Relaxed structures from a DFT study of the hcp Ru(0001) / 1 atomic plane of hcp Ti(0001) / hcp Ru(0001) junction

They can include metastable forms and reference structures, such as a clean host or a free molecule. Learned potentials proposed many of the starting structures, and made any amorphous part.

One of the parted halves (Ru80), relaxed in r2SCAN with the first 32 atoms held:
80
Lattice="10.7396 0 0 -5.3698 9.3007 0 0 0 35" pbc="T T F"
Ru 1.344 2.321 25.772
Ru 4.029 2.321 25.772
Ru 6.714 2.321 25.772
Ru 9.399 2.321 25.772
Ru 0.001 4.646 25.772
Ru 2.686 4.646 25.772
Ru 5.371 4.646 25.772
Ru 8.056 4.646 25.772
Ru -4.026 6.971 25.772
Ru -1.341 6.971 25.772
Ru 1.344 6.971 25.772
Ru 4.029 6.971 25.772
Ru -2.683 9.296 25.772
Ru 0.001 9.296 25.772
Ru 2.686 9.296 25.772
Ru 5.371 9.296 25.772
Ru 0.001 1.546 27.911
Ru 2.686 1.546 27.911
Ru 5.371 1.546 27.911
Ru 8.056 1.546 27.911
Ru -1.341 3.871 27.911
Ru 1.344 3.871 27.911
Ru 4.029 3.871 27.911
Ru 6.714 3.871 27.911
Ru -2.683 6.196 27.911
Ru 0.001 6.196 27.911
Ru 2.686 6.196 27.911
Ru 5.371 6.196 27.911
Ru -4.026 8.521 27.911
Ru -1.341 8.521 27.911
Ru 1.344 8.521 27.911
Ru 4.029 8.521 27.911
Ru 0.002 1.544 19.413
Ru 2.687 1.544 19.413
Ru 5.371 1.545 19.414
Ru 8.056 1.544 19.413
Ru -1.341 3.869 19.413
Ru 1.344 3.87 19.414
Ru 4.029 3.869 19.413
Ru 6.714 3.87 19.414
Ru -2.684 6.194 19.413
Ru 0.001 6.195 19.413
Ru 2.686 6.195 19.413
Ru 5.371 6.195 19.413
Ru -4.026 8.52 19.413
Ru -1.341 8.52 19.414
Ru 1.344 8.52 19.414
Ru 4.029 8.52 19.414
Ru 1.344 2.32 21.476
Ru 4.029 2.321 21.478
Ru 6.714 2.32 21.477
Ru 9.399 2.32 21.477
Ru -2.683 4.646 21.477
Ru 0.001 4.646 21.477
Ru 2.687 4.646 21.477
Ru 5.371 4.646 21.477
Ru -1.341 6.971 21.477
Ru 1.344 6.971 21.477
Ru 4.029 6.971 21.476
Ru 6.714 6.971 21.477
Ru -5.368 9.296 21.476
Ru -2.683 9.296 21.477
Ru 0.002 9.296 21.477
Ru 2.686 9.296 21.477
Ru 0.001 1.544 23.632
Ru 2.686 1.544 23.632
Ru 5.371 1.545 23.632
Ru 8.056 1.544 23.632
Ru -1.341 3.87 23.632
Ru 1.344 3.87 23.632
Ru 4.028 3.87 23.632
Ru 6.713 3.87 23.632
Ru -2.684 6.195 23.632
Ru 0.001 6.195 23.632
Ru 2.686 6.195 23.632
Ru 5.371 6.195 23.632
Ru -4.026 8.52 23.632
Ru -1.341 8.52 23.633
Ru 1.343 8.52 23.632
Ru 4.028 8.52 23.632
